Trigonal RbMg2Zn2Bi3 from first principles

This crystal was built from KMg4Sb3 (R-3m; itself a constructed crystal) by replacing Sb by Bi, then replacing 50% of the Mg by Zn in an ordered pattern, then replacing K by Rb.

The geometry is from r2SCAN (VASP, 450 eV cutoff) under symmetry constraints. Single-point runs followed with TASK (VASP). Values from PBEsol (VASP) and the machine-learned potential PET-MAD-S 1.6 follow a separate relaxation.

Computing times, on virtual CPUs of a shared Intel Xeon server
Method | k-points | One run
r2SCAN (VASP) | 10×10×10 | 5 min on 16 CPUs
PBEsol (VASP) | 10×10×10 | 2.8 min on 4 CPUs
TASK (VASP) | 10×10×10 | 30 min on 8 CPUs
PET-MAD-S 1.6 | n/a | under 1 s on 1 CPU
One run is the wall time to compute the 8-atom cell from scratch, at fixed geometry with those k-points, plus any analysis of its bands, orbitals and charges, which differs between methods.

Spin-orbit coupling is left out of the properties listed below, though the crystal holds Bi. TASK is a meta-GGA for band gaps, whose exchange depends strongly on the kinetic energy density, with LDA correlation.

Property | r2SCAN | PBEsol | PET-MAD-S 1.6 | TASK
Band gap (eV) | 0.00 | 0.00 | n/a | 0.41
Formation energy (eV/atom) | −0.278 | −0.173 | −0.304 | n/a
Volume per atom (Å³) | 31.13 | 30.50 | 30.98 | n/a
Bulk modulus (GPa) | n/a | n/a | 28 | n/a

It has no band gap in r2SCAN.

At 0 K, PET-MAD-S 1.6 finds no imaginary vibration in a supercell of 32 atoms.

The crystal is trigonal (R-3m). Its primitive cell in extended XYZ format, in Å:
8
Lattice="-4.638 0 0 2.319 -4.0166 0 2.319 1.3389 13.3672" pbc="T T T"
Mg 0 0 7.933
Mg 0 -2.678 5.434
Zn -2.319 -1.339 3.302
Zn 2.319 -1.339 10.065
Rb 0 0 0
Bi 2.319 -1.339 6.684
Bi 0 0 10.749
Bi 0 -2.678 2.618